Relaxed point defects in Al2Mg4HgSe8 (P2)

Each is one defect in a periodic cell, named by the atoms that it adds and removes. Nearby atoms may have rearranged, and its site needn't be the most stable one. Unless it was free, the lattice is the bulk crystal's, which may come from another functional.

Se in place of one Mg atom (Al8Hg4Mg15Se33, charge -2), relaxed in r2SCAN:
60
Lattice="11.9586 0 0.0047 5.9793 11.3102 0.0023 5.9634 0 11.6798" pbc="T T T"
Al 3.017 2.646 0.002
Mg 11.944 5.603 0.016
Hg 8.988 8.773 0.019
Hg 14.992 8.772 0.055
Se 7.494 1.334 1.216
Se 10.27 4.14 1.211
Se 4.485 4.105 1.329
Se 1.62 1.474 1.419
Se 7.415 7.038 1.487
Se 13.424 7.049 1.495
Se 10.557 10.251 1.499
Se 16.581 10.265 1.486
Al 2.988 0.146 2.82
Al 9.06 0.234 2.767
Mg 6.015 2.641 2.877
Mg 8.943 5.535 2.895
Mg 14.932 5.545 2.93
Mg 11.999 8.687 2.878
Mg 17.953 8.658 2.892
Se 10.401 2.067 3.607
Se 10.563 7.022 4.241
Se 19.449 10.208 4.23
Se 13.474 10.352 4.172
Se 16.496 7.058 4.292
Se 4.441 1.323 4.416
Se 13.567 4.029 4.45
Se 7.51 4.014 4.5
Se 10.605 0.568 5.577
Mg 12.006 5.548 5.737
Hg 14.848 8.73 5.693
Hg 9.089 8.779 5.715
Al 9.113 2.428 5.789
Al 14.999 2.718 5.783
Mg 5.994 5.629 5.797
Se 10.384 4.085 7.128
Se 13.686 1.305 7.214
Se 16.412 4.123 7.22
Se 7.494 1.342 7.286
Se 13.349 7.046 7.285
Se 7.468 7.066 7.263
Se 10.588 10.189 7.352
Se 16.268 9.944 7.616
Mg 11.888 2.544 8.558
Al 15.019 0.018 8.74
Mg 8.974 5.598 8.69
Mg 14.92 5.647 8.709
Al 8.8 0.027 8.834
Mg 5.964 2.689 8.793
Mg 18.03 8.546 8.797
Mg 11.962 8.607 8.767
Se 13.395 4.074 10.128
Se 10.478 7.041 10.146
Se 19.415 10.199 10.107
Se 10.331 1.314 10.205
Se 16.479 7.035 10.167
Se 16.322 1.357 10.277
Se 7.557 4.113 10.291
Se 13.263 10.207 10.261
Al 14.854 2.756 11.565
Mg 11.966 5.635 11.616

Se in place of one Mg atom (Al8Hg4Mg15Se33, charge -4), loosely relaxed in r2SCAN:
60
Lattice="11.9586 0 0.0047 5.9793 11.3102 0.0023 5.9634 0 11.6798" pbc="T T T"
Mg 5.836 5.522 0.005
Hg 14.813 8.519 0.11
Al 3.134 2.155 0.205
Se 4.251 0.145 1.222
Se 7.764 1.443 1.213
Hg 10.127 8.36 1.159
Se 10.354 4.307 1.256
Se 4.46 3.844 1.374
Se 7.206 6.962 1.434
Se 13.134 1.485 1.497
Se 16.367 10.112 1.561
Se 13.407 6.945 1.655
Mg 5.739 1.876 2.685
Mg 14.976 5.42 2.811
Mg 8.781 5.675 2.882
Mg 17.873 8.554 2.865
Al 14.752 11.241 2.883
Al 2.673 0.28 2.963
Mg 11.732 2.947 2.958
Se 12.409 10.398 3.055
Se 10.516 6.977 4.198
Se 10.302 1.389 4.333
Se 7.408 3.891 4.296
Se 16.583 6.782 4.256
Se 19.344 10.081 4.283
Se 4.116 1.332 4.612
Se 13.441 4.16 4.557
Se 13.889 10.218 4.94
Al 8.895 2.681 5.727
Hg 9.151 8.624 5.676
Mg 6.054 5.433 5.807
Mg 11.834 5.724 5.839
Al 14.819 2.737 5.948
Hg 15.161 8.146 5.953
Se 10.315 4.115 7.119
Se 7.532 1.398 7.193
Se 7.452 6.972 7.23
Se 16.489 10.127 7.24
Se 13.465 1.308 7.275
Se 16.35 4.07 7.258
Se 10.472 10.171 7.394
Se 13.28 6.976 7.468
Mg 11.922 2.768 8.646
Mg 17.962 8.595 8.646
Al 14.883 11.237 8.632
Mg 6.048 2.671 8.813
Mg 8.855 5.527 8.785
Mg 14.973 5.656 8.781
Al 20.881 11.302 8.779
Mg 11.967 8.728 8.889
Se 10.324 1.383 9.928
Se 16.658 6.945 9.986
Se 10.452 6.983 10.111
Se 19.367 10.121 10.14
Se 16.334 1.355 10.215
Se 13.471 4.13 10.227
Se 13.525 10.182 10.159
Se 7.603 3.946 10.398
Al 15.015 2.816 11.57
Mg 18.076 5.689 11.608

Se in place of one Mg atom (Al8Hg4Mg15Se33, charge +1, atomic moments summing to 0.6 μB), loosely relaxed in r2SCAN:
60
Lattice="11.9586 0 0.0047 5.9793 11.3102 0.0023 5.9634 0 11.6798" pbc="T T T"
Mg 5.976 5.646 0.011
Se 1.598 1.295 1.387
Se 7.557 1.331 1.354
Se 4.437 4.051 1.36
Se 10.401 4.055 1.375
Se 13.525 6.948 1.418
Se 7.429 7.067 1.522
Se 16.498 10.219 1.531
Se 10.526 10.428 1.463
Al 8.988 0.101 2.848
Se 12.07 9.039 2.786
Mg 5.964 2.611 2.915
Mg 11.94 2.595 2.92
Mg 14.95 5.547 2.942
Mg 8.932 5.569 2.925
Mg 17.943 8.668 2.934
Al 2.937 0.093 3.011
Se 16.481 7.043 4.309
Se 10.455 6.952 4.359
Se 19.374 10.206 4.361
Se 13.357 10.347 4.352
Se 4.382 1.335 4.486
Se 10.334 1.297 4.459
Se 7.49 4.045 4.481
Se 13.481 4.042 4.48
Mg 5.966 5.638 5.847
Hg 9.051 8.706 5.826
Al 8.948 2.663 5.854
Al 14.922 2.669 5.875
Mg 11.919 5.587 5.852
Hg 15.032 8.576 5.968
Se 7.551 1.27 7.204
Se 13.528 1.303 7.236
Se 10.377 4.042 7.247
Se 16.366 4.085 7.227
Se 19.372 7.053 7.34
Se 16.486 10.23 7.35
Se 13.351 7.036 7.36
Se 10.523 10.229 7.387
Mg 5.943 2.583 8.73
Mg 17.948 8.643 8.742
Al 8.941 0.012 8.761
Al 14.918 0.014 8.762
Mg 11.948 2.599 8.779
Mg 8.928 5.613 8.763
Mg 14.924 5.616 8.773
Mg 11.929 8.648 8.783
Se 10.503 7.03 10.158
Se 16.504 7.047 10.165
Se 13.378 10.221 10.19
Se 19.328 10.232 10.163
Se 10.34 1.287 10.294
Se 16.321 1.302 10.284
Se 7.495 4.031 10.283
Se 13.483 4.081 10.309
Hg 14.916 8.651 11.614
Hg 20.94 8.761 11.623
Al 8.945 2.659 11.668
Al 14.938 2.672 11.655
Mg 17.919 5.594 11.679

Se in place of one Mg atom (Al8Hg4Mg15Se33, charge -1, atomic moments summing to 0.6 μB), relaxed in r2SCAN:
60
Lattice="11.9586 0 0.0047 5.9793 11.3102 0.0023 5.9634 0 11.6798" pbc="T T T"
Mg 11.916 5.559 0.033
Hg 9.019 8.807 0.003
Se 7.485 1.343 1.225
Se 10.328 4.047 1.334
Se 4.485 4.096 1.313
Se 1.607 1.468 1.414
Se 16.553 10.223 1.427
Se 13.406 7.034 1.48
Se 7.449 7.064 1.462
Se 10.583 10.276 1.489
Al 8.957 0.081 2.669
Al 3 0.157 2.802
Mg 6.013 2.665 2.9
Mg 14.907 5.514 2.895
Mg 8.954 5.567 2.883
Mg 11.985 8.672 2.863
Mg 17.974 8.665 2.858
Se 10.29 1.848 3.779
Se 10.557 7.042 4.248
Se 16.515 7.026 4.229
Se 19.455 10.219 4.205
Se 13.465 10.316 4.208
Se 4.436 1.332 4.419
Se 13.52 4.016 4.424
Se 7.535 4.05 4.501
Hg 14.837 8.582 5.604
Mg 12.015 5.578 5.726
Hg 9.086 8.795 5.706
Se 10.856 0.591 5.825
Al 9.109 2.516 5.844
Al 14.982 2.739 5.753
Mg 5.998 5.643 5.791
Se 7.513 1.319 7.216
Se 10.399 4.131 7.154
Se 16.404 4.129 7.193
Se 7.461 7.096 7.247
Se 13.665 1.376 7.258
Se 13.357 7.055 7.293
Se 10.563 10.222 7.352
Se 16.21 9.933 7.557
Mg 11.911 2.646 8.646
Mg 5.959 2.677 8.743
Mg 8.935 5.626 8.699
Mg 14.943 5.657 8.71
Al 14.996 0.016 8.758
Al 8.799 0.06 8.829
Mg 11.957 8.641 8.753
Mg 18.036 8.561 8.786
Se 10.494 7.04 10.118
Se 19.381 10.22 10.12
Se 10.333 1.331 10.193
Se 13.453 4.115 10.193
Se 16.494 7.043 10.168
Se 13.274 10.232 10.245
Se 16.329 1.361 10.265
Se 7.534 4.095 10.269
Al 14.9 2.753 11.605
Mg 11.964 5.661 11.634
Al 8.962 2.645 11.677
Hg 20.922 8.703 11.672

Se in place of one Al atom (Al7Hg4Mg16Se33, charge +1), loosely relaxed in r2SCAN:
60
Lattice="11.9586 0 0.0047 5.9793 11.3102 0.0023 5.9634 0 11.6798" pbc="T T T"
Mg 5.946 5.6 0.032
Mg 11.962 5.642 0.014
Se 1.354 1.336 1.108
Se 7.568 1.31 1.387
Se 4.386 4.018 1.395
Se 10.381 4.098 1.363
Se 7.407 7.059 1.51
Se 13.418 7.071 1.492
Se 10.502 10.205 1.499
Se 16.526 10.248 1.557
Al 8.96 0.037 2.926
Se 2.972 0.075 2.934
Mg 5.993 2.611 2.935
Mg 11.92 2.616 2.874
Mg 8.944 5.614 2.918
Mg 14.931 5.615 2.917
Mg 17.89 8.615 2.913
Mg 12.012 8.612 2.955
Se 10.521 7.03 4.312
Se 16.467 7.049 4.34
Se 13.369 10.244 4.32
Se 10.364 1.318 4.446
Se 13.53 4.003 4.438
Se 19.413 10.153 4.401
Se 7.523 4.08 4.473
Se 4.59 1.307 4.692
Al 8.971 2.668 5.84
Mg 5.958 5.633 5.831
Mg 11.982 5.59 5.812
Hg 14.944 8.783 5.848
Al 14.964 2.669 5.896
Hg 9.114 8.625 5.973
Se 7.573 1.32 7.227
Se 13.543 1.298 7.231
Se 10.409 4.078 7.206
Se 16.378 4.103 7.248
Se 13.393 7.042 7.313
Se 19.355 7.052 7.347
Se 10.535 10.229 7.427
Se 16.523 10.23 7.362
Al 8.965 0.021 8.739
Mg 8.968 5.633 8.739
Al 14.912 0.023 8.792
Mg 5.964 2.617 8.756
Mg 11.939 2.608 8.755
Mg 14.903 5.628 8.775
Mg 11.958 8.592 8.764
Mg 17.927 8.648 8.77
Se 13.354 10.23 10.123
Se 10.502 7.033 10.189
Se 16.481 7.049 10.175
Se 19.332 10.221 10.188
Se 10.334 1.314 10.283
Se 16.317 1.322 10.291
Se 7.497 4.119 10.259
Se 13.469 4.073 10.312
Al 8.905 2.685 11.616
Hg 14.843 8.668 11.566
Al 14.918 2.669 11.675
Hg 20.973 8.788 11.664

Mg in place of one Se atom (Al8Hg4Mg17Se31, charge +2), loosely relaxed in r2SCAN:
60
Lattice="11.9586 0 0.0047 5.9793 11.3102 0.0023 5.9634 0 11.6798" pbc="T T T"
Mg 6.037 5.591 0.006
Se 7.588 1.207 1.447
Se 1.671 1.253 1.399
Se 10.444 3.999 1.37
Se 4.455 4.058 1.375
Se 7.488 7.041 1.487
Se 13.485 7.029 1.46
Se 10.669 10.19 1.577
Se 16.515 10.156 1.55
Mg 11.877 8.376 2.809
Al 9.121 0.061 2.922
Mg 12.016 2.563 2.911
Mg 6.042 2.677 2.862
Mg 8.992 5.569 2.878
Mg 15.012 5.644 2.948
Mg 17.962 8.554 2.932
Al 9.01 11.228 2.885
Se 19.389 10.206 4.303
Se 4.486 1.28 4.431
Se 10.542 6.94 4.367
Se 16.34 7.234 4.391
Se 10.373 1.328 4.518
Se 13.575 4.014 4.452
Se 7.496 4.123 4.471
Hg 14.413 9.404 5.113
Hg 8.841 8.56 5.728
Al 8.978 2.766 5.821
Mg 17.826 5.749 5.799
Mg 12.144 11.099 5.831
Al 14.99 2.673 5.882
Mg 12.063 5.597 5.898
Se 13.604 1.25 7.172
Se 10.443 4.059 7.234
Se 16.4 4.089 7.219
Se 13.527 7.172 7.174
Se 16.316 10.135 7.217
Se 7.584 1.39 7.27
Se 19.357 7.009 7.357
Se 10.501 9.982 7.403
Mg 17.844 8.668 8.633
Al 14.957 0.018 8.741
Mg 11.983 2.528 8.747
Mg 14.911 5.685 8.712
Mg 17.889 2.693 8.836
Mg 8.982 5.608 8.768
Mg 12.108 8.488 8.804
Al 14.99 11.224 8.78
Se 19.346 10.203 10.069
Se 10.549 7.006 10.184
Se 16.524 7.031 10.15
Se 13.385 10.207 10.194
Se 16.366 1.237 10.286
Se 10.377 1.253 10.281
Se 7.559 4.049 10.326
Se 13.53 4.007 10.291
Hg 15.034 8.734 11.638
Hg 20.939 8.767 11.556
Al 9.003 2.62 11.674
Al 14.963 2.594 11.679
Mg 17.945 5.608 11.678

Mg in place of one Se atom (Al8Hg4Mg17Se31, charge +4), loosely relaxed in r2SCAN:
60
Lattice="11.9586 0 0.0047 5.9793 11.3102 0.0023 5.9634 0 11.6798" pbc="T T T"
Mg 6.017 5.655 0.025
Se 1.623 1.3 1.35
Se 7.599 1.269 1.286
Se 10.453 4.024 1.335
Se 4.452 4.077 1.352
Se 16.601 10.11 1.38
Se 7.494 7.082 1.497
Se 13.463 7.068 1.46
Se 10.631 10.297 1.523
Al 9.421 0.397 2.454
Mg 11.553 8.243 2.524
Mg 6.044 2.674 2.787
Mg 8.963 5.539 2.849
Al 8.933 11.263 2.833
Mg 12.056 2.633 2.906
Mg 14.956 5.61 2.888
Mg 17.999 8.644 2.923
Se 10.465 6.96 4.347
Se 16.52 7.036 4.294
Se 19.35 10.287 4.324
Se 10.401 1.23 4.423
Se 4.37 1.402 4.354
Se 7.528 4.029 4.409
Se 13.538 4.09 4.456
Al 9.003 2.692 5.733
Hg 8.719 8.528 5.654
Mg 5.994 5.59 5.798
Mg 11.964 5.579 5.827
Al 14.92 2.743 5.889
Mg 5.644 0.211 6.149
Hg 15.335 8.266 6.295
Se 7.617 1.333 7.232
Se 13.567 1.287 7.174
Se 10.409 4.018 7.164
Se 16.414 4.071 7.226
Se 16.552 10.259 7.319
Se 13.368 6.981 7.398
Se 19.339 6.999 7.361
Se 10.34 9.922 7.467
Mg 11.97 2.595 8.731
Mg 9.002 5.595 8.717
Al 14.887 0.061 8.788
Mg 5.995 2.702 8.836
Mg 14.967 5.582 8.83
Mg 17.979 8.659 8.777
Al 15.005 11.25 8.826
Mg 12.029 8.574 8.893
Se 16.368 1.286 10.246
Se 10.513 7.002 10.173
Se 16.528 7.058 10.176
Se 13.385 10.255 10.189
Se 19.296 10.3 10.182
Se 10.393 1.294 10.268
Se 7.59 4.069 10.288
Se 13.479 4.062 10.291
Hg 20.889 8.733 11.488
Al 14.971 2.693 11.579
Mg 17.994 5.601 11.648
Hg 15.004 8.754 11.639
Al 9.002 2.65 11.656

Mg in place of one Se atom (Al8Hg4Mg17Se31, charge -2), loosely relaxed in r2SCAN:
60
Lattice="11.9586 0 0.0047 5.9793 11.3102 0.0023 5.9634 0 11.6798" pbc="T T T"
Hg 14.973 9.013 0.083
Hg 9.021 9.047 0.345
Se 7.65 1.402 1.163
Se 1.722 1.183 1.349
Se 4.459 3.924 1.308
Se 10.538 4.034 1.309
Se 13.539 6.988 1.499
Se 7.264 6.888 1.55
Se 16.192 10.24 1.972
Al 8.991 10.578 2.335
Se 11.356 10.548 2.623
Mg 8.936 5.508 2.793
Mg 6.055 2.384 2.878
Mg 12.151 2.563 2.895
Mg 15.083 5.53 2.898
Mg 17.803 8.491 2.987
Al 8.609 0.359 3.274
Mg 12.327 8.332 3.276
Se 7.484 10.116 4.129
Se 10.489 6.866 4.289
Se 7.55 4.036 4.417
Se 10.526 1.442 4.485
Se 13.533 4.132 4.484
Se 16.383 6.998 4.46
Se 4.358 1.619 4.594
Mg 12.327 11.252 5.031
Hg 14.2 9.001 5.261
Hg 8.924 8.619 5.69
Al 9.025 2.702 5.778
Mg 5.988 5.593 5.782
Mg 11.92 5.547 5.905
Al 15.009 2.894 5.985
Se 7.587 1.328 7.147
Se 16.275 10.007 7.147
Se 13.597 1.373 7.193
Se 10.578 10.129 7.169
Se 10.38 4.049 7.308
Se 19.372 7.016 7.322
Se 16.438 4.232 7.407
Se 13.325 6.943 7.385
Al 15.017 0.027 8.606
Mg 17.816 8.634 8.627
Al 14.909 11.163 8.642
Mg 6.021 2.615 8.744
Mg 11.939 8.549 8.724
Mg 11.986 2.557 8.795
Mg 8.961 5.657 8.793
Mg 14.96 5.812 8.867
Se 19.432 10.165 9.934
Se 13.281 10.227 9.994
Se 10.339 1.169 10.2
Se 16.38 1.266 10.195
Se 13.54 4.113 10.241
Se 10.43 7.108 10.243
Se 7.544 4.045 10.3
Se 16.475 7.221 10.316
Al 8.987 2.549 11.614
Al 15.025 2.714 11.565
Mg 11.886 5.561 11.641
Mg 17.965 5.7 11.666

Mg in place of one Se atom (Al8Hg4Mg17Se31, charge -4), relaxed in r2SCAN:
60
Lattice="11.9586 0 0.0047 5.9793 11.3102 0.0023 5.9634 0 11.6798" pbc="T T T"
Mg 0.654 0.417 0.051
Mg 5.815 5.5 0.158
Hg 15.933 7.759 0.88
Hg 8.107 9.517 0.962
Se 7.694 1.365 1.309
Se 4.133 3.798 1.302
Se 10.681 3.855 1.393
Se 7.483 6.645 1.619
Se 13.092 7.012 1.642
Se 16.813 10.638 1.62
Se 10.607 10.874 1.901
Mg 5.538 1.989 2.616
Mg 14.895 5.648 2.802
Mg 6.086 8.522 2.779
Al 9.087 0.221 2.903
Mg 12.434 2.055 2.906
Mg 9.128 5.368 2.945
Mg 11.856 8.85 2.878
Al 2.625 0.26 3.171
Se 13.566 10.236 4.202
Se 16.508 6.998 4.292
Se 10.475 7.103 4.297
Se 7.454 3.966 4.365
Se 10.405 1.43 4.496
Se 13.51 4.081 4.453
Se 19.261 10.008 4.509
Se 4.303 1.388 4.763
Mg 6.003 5.582 5.748
Mg 11.993 5.698 5.727
Al 8.951 2.77 5.763
Hg 15.154 8.821 5.771
Hg 8.904 8.609 5.939
Al 14.909 2.831 5.973
Se 10.406 4.159 7.104
Se 7.583 1.421 7.153
Se 13.505 7.115 7.16
Se 13.549 1.413 7.346
Se 16.33 4.275 7.309
Se 10.497 10.199 7.314
Se 19.219 7.011 7.396
Se 16.651 10.264 7.35
Al 9.038 0.12 8.589
Mg 11.949 8.584 8.577
Mg 6.01 2.787 8.665
Mg 8.962 5.679 8.655
Mg 11.954 2.793 8.777
Al 20.874 11.213 8.769
Mg 14.907 5.854 8.888
Mg 17.913 8.683 8.959
Se 10.872 6.699 9.806
Se 13.443 10.198 9.781
Se 10.307 1.433 10.138
Se 16.408 1.368 10.168
Se 19.403 4.303 10.174
Se 19.643 9.978 10.248
Se 13.568 4.116 10.373
Se 16.306 7.284 10.363
Al 8.5 2.454 11.493
Mg 17.785 5.727 11.628
Al 15.066 2.718 11.664

Mg in place of one Se atom (Al8Hg4Mg17Se31, charge +3, atomic moments summing to 0.6 μB), loosely relaxed in r2SCAN:
60
Lattice="11.9586 0 0.0047 5.9793 11.3102 0.0023 5.9634 0 11.6798" pbc="T T T"
Al 9.03 2.608 0.008
Mg 6.045 5.606 0.01
Mg 11.998 5.584 0.018
Hg 9.104 8.685 0.033
Se 1.674 1.24 1.368
Se 7.597 1.227 1.441
Se 10.469 3.978 1.409
Se 4.466 4.055 1.363
Se 7.492 7.04 1.51
Se 13.493 7.038 1.454
Se 10.684 10.226 1.548
Se 16.534 10.16 1.527
Mg 11.858 8.387 2.766
Al 9.147 0.089 2.868
Mg 12.026 2.5 2.941
Mg 6.049 2.689 2.868
Mg 9.011 5.565 2.89
Mg 15.008 5.624 2.925
Mg 17.961 8.563 2.937
Al 9.013 11.233 2.868
Se 19.393 10.217 4.297
Se 4.477 1.29 4.42
Se 13.57 3.999 4.442
Se 10.56 6.96 4.36
Se 16.316 7.238 4.373
Se 7.508 4.127 4.478
Se 10.364 1.244 4.583
Hg 14.253 9.306 4.861
Hg 8.851 8.557 5.699
Al 8.988 2.778 5.823
Mg 17.811 5.753 5.794
Mg 12.093 11.104 5.826
Al 14.976 2.664 5.879
Mg 12.091 5.612 5.873
Se 13.583 1.253 7.19
Se 10.46 4.082 7.219
Se 16.391 4.09 7.207
Se 13.555 7.21 7.181
Se 7.576 1.394 7.262
Se 19.361 7.017 7.335
Se 16.057 9.875 7.341
Se 10.48 9.99 7.41
Mg 14.934 5.69 8.717
Mg 17.947 8.635 8.723
Al 8.956 0.037 8.839
Al 14.961 0.041 8.755
Mg 12.026 2.612 8.756
Mg 17.879 2.718 8.838
Mg 8.988 5.62 8.756
Mg 12.074 8.5 8.798
Se 19.346 10.252 10.106
Se 10.551 7.01 10.184
Se 16.539 7.025 10.172
Se 13.426 10.163 10.202
Se 16.388 1.241 10.292
Se 10.419 1.282 10.265
Se 13.566 4.04 10.312
Se 7.571 4.056 10.311
Hg 20.937 8.756 11.556
Al 9.006 2.635 11.667

Mg in place of one Se atom (Al8Hg4Mg17Se31, charge +1, atomic moments summing to 0.4 μB), loosely relaxed in r2SCAN:
60
Lattice="11.9586 0 0.0047 5.9793 11.3102 0.0023 5.9634 0 11.6798" pbc="T T T"
Al 9.016 2.596 0.009
Mg 6.029 5.583 0.008
Mg 12.006 5.697 0.031
Se 10.47 4.036 1.341
Se 1.683 1.265 1.41
Se 4.469 4.029 1.384
Se 16.711 10.215 1.384
Se 7.692 1.189 1.461
Se 7.498 7.029 1.472
Se 13.456 7.125 1.548
Se 10.684 10.163 1.644
Mg 6.077 2.609 2.848
Mg 12.052 2.637 2.9
Mg 9 5.562 2.867
Mg 15.03 5.672 2.93
Mg 17.956 8.562 2.89
Al 9.01 11.226 2.903
Al 15.253 11.274 2.904
Mg 12.027 8.559 3.114
Se 19.392 10.18 4.31
Se 4.465 1.284 4.446
Se 10.551 6.906 4.364
Se 16.352 7.248 4.368
Se 10.468 1.391 4.484
Se 7.499 4.102 4.45
Se 13.601 4.053 4.461
Hg 14.306 9.584 4.875
Hg 8.859 8.507 5.704
Al 8.988 2.724 5.783
Mg 17.818 5.74 5.759
Mg 12.021 10.957 5.833
Al 14.984 2.681 5.888
Mg 12.042 5.574 5.937
Se 16.234 10.101 7.147
Se 7.542 1.349 7.209
Se 13.58 1.259 7.173
Se 10.399 4.037 7.243
Se 16.405 4.095 7.218
Se 19.326 6.996 7.35
Se 13.501 7.079 7.258
Se 10.416 9.932 7.483
Mg 17.804 8.688 8.586
Mg 11.96 2.529 8.75
Al 14.947 11.205 8.725
Al 14.904 0.015 8.767
Mg 5.952 2.694 8.804
Mg 8.959 5.609 8.769
Mg 14.903 5.645 8.758
Mg 12.09 8.441 8.831
Se 16.527 7.047 10.146
Se 19.296 10.192 10.087
Se 10.336 1.235 10.248
Se 16.354 1.263 10.248
Se 10.503 6.989 10.219
Se 13.383 10.188 10.187
Se 13.517 3.983 10.312
Se 7.542 4.064 10.349
Hg 20.941 8.817 11.633
Al 9.004 2.617 11.667
Hg 15.063 8.76 11.66

Mg in place of one Se atom (Al8Hg4Mg17Se31, charge -1, atomic moments summing to 0.4 μB), relaxed in r2SCAN:
60
Lattice="11.9586 0 0.0047 5.9793 11.3102 0.0023 5.9634 0 11.6798" pbc="T T T"
Hg 9.186 9.075 0.365
Se 7.668 1.395 1.276
Se 4.427 3.975 1.292
Se 10.549 4.009 1.322
Se 1.77 1.192 1.4
Se 7.357 6.906 1.503
Se 13.528 7.007 1.49
Se 16.446 10.206 1.67
Al 9.074 10.611 2.356
Mg 8.973 5.516 2.798
Se 11.441 10.611 2.827
Mg 5.981 2.526 2.854
Mg 12.138 2.533 2.915
Mg 15.053 5.55 2.915
Mg 17.893 8.475 2.936
Al 8.892 0.121 2.999
Mg 12.368 8.347 3.302
Se 7.514 10.146 4.113
Se 10.516 6.89 4.298
Se 10.449 1.365 4.441
Se 7.534 4.07 4.412
Se 16.379 7.065 4.411
Se 13.503 4.125 4.492
Se 4.358 1.717 4.618
Hg 14.254 9.181 5.254
Mg 11.944 11.156 5.359
Al 8.995 2.703 5.745
Hg 8.844 8.547 5.665
Mg 5.926 5.627 5.779
Mg 11.912 5.559 5.928
Al 14.96 2.923 6.023
Se 7.561 1.29 7.09
Se 16.312 10.063 7.146
Se 13.55 1.362 7.175
Se 10.35 4.006 7.278
Se 13.367 6.989 7.332
Se 19.337 7.012 7.338
Se 10.47 10.049 7.267
Se 16.397 4.266 7.426
Al 14.951 0.062 8.648
Mg 17.797 8.648 8.642
Mg 5.974 2.604 8.711
Al 14.9 11.139 8.653
Mg 11.965 2.55 8.79
Mg 8.933 5.616 8.769
Mg 12.002 8.545 8.75
Mg 14.918 5.829 8.892
Se 19.39 10.179 9.98
Se 13.31 10.219 10.056
Se 10.307 1.19 10.186
Se 16.369 1.256 10.214
Se 10.461 7.048 10.177
Se 7.514 4.017 10.277
Se 13.525 4.08 10.257
Se 16.472 7.218 10.321
Al 8.97 2.559 11.61
Al 15.025 2.699 11.589
Hg 20.957 8.872 11.648
Mg 11.918 5.577 11.651
Mg 17.957 5.686 11.66

Mg in place of one Se atom (Al8Hg4Mg17Se31, charge -3, atomic moments summing to 0.4 μB), relaxed in r2SCAN:
60
Lattice="11.9586 0 0.0047 5.9793 11.3102 0.0023 5.9634 0 11.6798" pbc="T T T"
Mg 5.882 5.472 0.125
Hg 15.888 8.211 0.786
Hg 8.163 9.65 0.957
Se 7.705 1.346 1.289
Se 4.19 3.832 1.341
Se 10.635 3.882 1.41
Se 7.463 6.741 1.567
Se 13.22 6.966 1.591
Se 17.071 11.047 1.817
Se 10.784 10.832 1.887
Mg 5.636 2.055 2.688
Mg 6.02 8.588 2.676
Mg 12.263 1.954 2.832
Mg 9.053 5.405 2.92
Mg 14.849 5.553 2.882
Mg 11.967 8.761 2.866
Al 9.093 0.318 2.954
Al 2.857 0.031 3.183
Se 16.487 7.02 4.213
Se 13.636 10.208 4.179
Se 10.479 7.087 4.263
Se 13.433 3.939 4.409
Se 7.403 3.96 4.354
Se 19.272 10.025 4.476
Se 10.356 1.478 4.616
Se 4.279 1.357 4.74
Mg 5.959 5.616 5.704
Mg 11.96 5.631 5.698
Al 8.89 2.811 5.833
Hg 15.179 8.795 5.792
Hg 8.922 8.6 5.931
Al 14.855 2.772 5.978
Se 13.469 7.064 7.135
Se 7.54 1.4 7.176
Se 10.373 4.178 7.162
Se 16.288 4.269 7.244
Se 10.514 10.182 7.304
Se 13.518 1.362 7.372
Se 19.223 7.004 7.365
Se 16.653 10.248 7.381
Al 9.017 0.097 8.599
Mg 5.975 2.827 8.618
Mg 11.911 8.51 8.572
Mg 8.924 5.679 8.712
Mg 11.907 2.75 8.805
Al 20.882 11.175 8.765
Mg 14.904 5.846 8.87
Mg 17.932 8.656 8.977
Se 13.441 10.119 9.775
Se 10.78 6.733 9.921
Se 16.399 1.389 10.128
Se 10.259 1.388 10.196
Se 19.387 4.233 10.206
Se 13.566 4.092 10.343
Se 19.695 9.925 10.272
Se 16.325 7.245 10.357
Mg 6.544 0.439 11.53
Al 8.539 2.476 11.609
Mg 17.795 5.704 11.646
Al 15.066 2.726 11.663

Hg in place of one Se atom (Al8Hg5Mg16Se31, charge -2), relaxed in r2SCAN:
60
Lattice="11.9586 0 0.0047 5.9793 11.3102 0.0023 5.9634 0 11.6798" pbc="T T T"
Mg 5.901 5.546 0.013
Hg 14.826 8.831 0.027
Hg 8.713 9.438 0.609
Se 7.74 1.454 1.144
Se 10.503 4.147 1.28
Se 1.674 1.3 1.431
Se 4.491 3.862 1.364
Se 7.263 6.887 1.543
Se 13.473 6.965 1.569
Se 16.445 10.128 1.644
Se 11.288 10.592 2.196
Al 9.197 0.465 2.754
Mg 12.197 2.853 2.844
Mg 8.898 5.553 2.825
Mg 5.982 2.071 2.907
Mg 15.123 5.531 2.903
Al 9.062 11.135 2.86
Mg 17.892 8.467 3.007
Mg 12.204 8.454 3.279
Se 7.486 3.952 4.317
Se 10.423 6.946 4.335
Se 19.374 10.126 4.26
Se 10.644 1.542 4.354
Hg 13.389 11.062 4.378
Se 16.445 6.961 4.476
Se 4.205 1.34 4.583
Se 13.58 4.212 4.568
Hg 14.172 8.584 5.415
Al 9.074 2.776 5.676
Mg 5.958 5.441 5.821
Mg 11.94 5.694 5.919
Hg 8.854 8.661 5.864
Al 14.917 2.734 5.984
Se 7.741 1.32 6.973
Se 16.277 9.918 7.135
Se 13.441 1.302 7.219
Se 10.395 4.102 7.222
Se 19.305 6.927 7.348
Se 16.474 3.944 7.38
Se 10.404 10.125 7.39
Se 13.282 6.978 7.575
Al 14.973 11.223 8.551
Mg 17.752 8.543 8.672
Al 20.788 11.289 8.733
Mg 11.942 2.637 8.775
Mg 8.922 5.583 8.781
Mg 15.085 5.695 8.783
Mg 6.185 2.066 8.853
Mg 11.899 8.684 8.883
Se 13.128 10.684 9.861
Se 19.223 10.135 10.076
Se 10.352 1.219 10.177
Se 16.203 1.265 10.249
Se 13.492 4.173 10.211
Se 10.397 7.042 10.249
Se 7.509 3.936 10.266
Se 16.411 7.163 10.313
Al 15.009 2.855 11.513
Al 8.99 2.563 11.627
Mg 17.982 5.713 11.571
